Relaxed point defects in Cu2ZnSnSe4 (I-4)

Each is one defect in a periodic cell, named by the atoms that it adds and removes. Nearby atoms may have rearranged, and its site needn't be the most stable one. Unless it was free, the lattice is the bulk crystal's, which may come from another functional.

One interstitial Zn atom (Cu12Se24Sn6Zn7, charge +2), relaxed in r2SCAN:
49
Lattice="2.8492 -8.5475 -5.6915 2.8492 8.5475 -5.6915 8.5475 -2.8492 5.6915" pbc="T T T"
Cu 5.72 -0.019 -11.349
Cu 5.602 -2.83 -8.523
Sn 8.536 -0.006 -8.515
Se 10.044 -1.548 -7.077
Se 7.062 1.552 -7.079
Se 7.016 -4.168 -7.048
Se 4.311 -1.338 -7.041
Se 4.341 4.209 -7.048
Cu 8.451 -2.766 -5.793
Cu 2.952 2.79 -5.765
Zn 5.702 5.713 -5.657
Zn 5.732 -5.721 -5.648
Zn 11.24 -0.068 -5.572
Zn 5.824 0.138 -5.533
Se 4.203 -4.303 -4.363
Se 12.979 -1.293 -4.372
Se 7.24 -7.102 -4.297
Se 9.973 -4.243 -4.305
Se 7.252 -1.371 -4.289
Se 4.15 1.378 -4.281
Se 9.832 1.421 -4.314
Se 7.216 4.311 -4.338
Se 4.164 7.053 -4.285
Cu 8.669 -5.734 -2.87
Cu 2.862 -5.618 -2.87
Cu 2.863 -0.08 -2.856
Cu 8.552 5.653 -2.872
Zn 11.404 -5.684 -2.782
Sn 5.714 -2.87 -2.845
Sn 11.401 -2.548 -2.817
Cu 8.514 0.075 -2.828
Sn 5.662 2.908 -2.849
Se 9.959 -7.199 -1.374
Se 7.215 -4.419 -1.418
Se 4.244 -1.369 -1.365
Se 7.095 1.356 -1.364
Se 9.97 4.39 -1.387
Se 9.828 -1.231 -1.303
Se 1.558 1.228 -1.308
Zn 8.545 2.867 -0.171
Cu 5.696 -5.671 -0.052
Cu 11.421 -5.707 -0.096
Zn 8.537 -2.918 -0.023
Cu 5.668 -0.019 -0.003
Se 10.089 -4.254 1.32
Se 6.977 -1.557 1.296
Se 9.972 1.425 1.393
Sn 8.576 -5.7 2.827
Sn 8.561 -0.304 2.851

Sn in place of one Se atom (Cu12Se23Sn7Zn6, charge -1, atomic moments summing to 0.7 μB), loosely relaxed in r2SCAN:
48
Lattice="2.8492 -8.5475 -5.6915 2.8492 8.5475 -5.6915 8.5475 -2.8492 5.6915" pbc="T T T"
Cu 5.7 -2.842 -8.545
Sn 8.459 0.093 -8.482
Se 7.069 -4.193 -7.065
Se 4.238 -1.602 -7.056
Se 10.004 -1.553 -7.121
Se 4.345 4.174 -7.004
Sn 6.957 1.776 -6.927
Zn 5.786 -5.779 -5.694
Cu 8.53 -2.825 -5.705
Zn 11.322 -0.063 -5.748
Zn 5.541 0.015 -5.738
Cu 2.874 2.832 -5.659
Zn 5.736 5.675 -5.656
Cu 2.881 8.503 -5.646
Se 9.792 1.395 -4.466
Se 7.288 -7.161 -4.374
Se 4.252 -4.352 -4.362
Se 7.143 -1.351 -4.393
Se 9.851 -4.314 -4.342
Se 12.911 -1.385 -4.34
Se 4.224 7.024 -4.331
Se 4.073 1.336 -4.216
Se 7.254 4.374 -4.235
Cu 2.682 -5.485 -3.014
Cu 8.574 -5.756 -2.894
Sn 5.754 -2.861 -2.851
Sn 11.398 -2.87 -2.856
Cu 8.552 -0.011 -2.949
Sn 5.692 2.834 -2.856
Cu 2.801 -0.087 -2.769
Sn 11.332 2.787 -2.832
Se 9.901 -7.087 -1.373
Se 7.319 -4.325 -1.398
Se 4.261 -1.379 -1.352
Se 9.952 -1.277 -1.425
Se 7.215 1.323 -1.412
Se 1.462 1.306 -1.323
Se 9.926 4.38 -1.321
Cu 5.786 -0.049 -0.051
Cu 11.345 -5.78 0.034
Cu 5.812 -5.468 0.019
Zn 8.663 -2.826 -0.002
Zn 8.529 2.859 -0.008
Se 7.094 -1.501 1.347
Se 10.074 -4.269 1.397
Se 10.055 1.478 1.366
Cu 5.797 -2.812 2.867
Sn 8.575 -0.018 2.855

Sn in place of one Cu atom (Cu11Se24Sn7Zn6, charge +1), relaxed in r2SCAN:
48
Lattice="2.8492 -8.5475 -5.6915 2.8492 8.5475 -5.6915 8.5475 -2.8492 5.6915" pbc="T T T"
Cu 5.7 0.012 -11.367
Cu 5.701 -2.877 -8.555
Se 7.138 -4.197 -7.132
Se 4.288 -1.539 -7.11
Se 10.087 -1.579 -7.043
Se 7.275 1.182 -6.844
Se 3.948 4.394 -6.787
Zn 5.814 -5.776 -5.827
Cu 8.559 -2.872 -5.718
Zn 11.35 0.032 -5.686
Zn 5.622 -0.174 -5.608
Se 4.442 -4.08 -4.69
Se 7.216 4.329 -4.401
Se 7.242 -7.093 -4.347
Se 9.873 -4.333 -4.34
Se 7.296 -1.381 -4.313
Se 12.89 -1.362 -4.326
Se 4.197 1.339 -4.336
Se 9.876 1.404 -4.292
Se 4.162 7.098 -4.292
Sn 5.806 -8.649 -2.875
Cu 8.558 -5.707 -2.88
Sn 5.783 -2.819 -2.858
Cu 2.845 0.007 -2.852
Sn 5.752 2.835 -2.899
Sn 11.36 -2.853 -2.84
Cu 8.553 0.036 -2.843
Sn 3.051 -5.453 -2.641
Se 9.873 -7.043 -1.366
Se 7.176 -4.407 -1.386
Se 4.211 -1.359 -1.401
Se 9.878 -1.349 -1.38
Se 1.463 1.308 -1.375
Se 7.175 1.325 -1.366
Se 9.854 4.437 -1.336
Cu 11.266 -5.62 -0.073
Cu 5.718 -5.692 -0.017
Zn 8.521 -2.867 -0.012
Zn 2.822 -2.79 0.032
Cu 5.69 -0.031 -0.041
Zn 8.545 2.834 0.003
Cu 11.258 -0.14 0.109
Se 7.014 -1.488 1.34
Se 10.048 -4.205 1.38
Se 10.016 1.452 1.412
Sn 8.439 -5.582 2.846
Cu 5.691 -2.864 2.783
Sn 8.505 -0.018 2.863
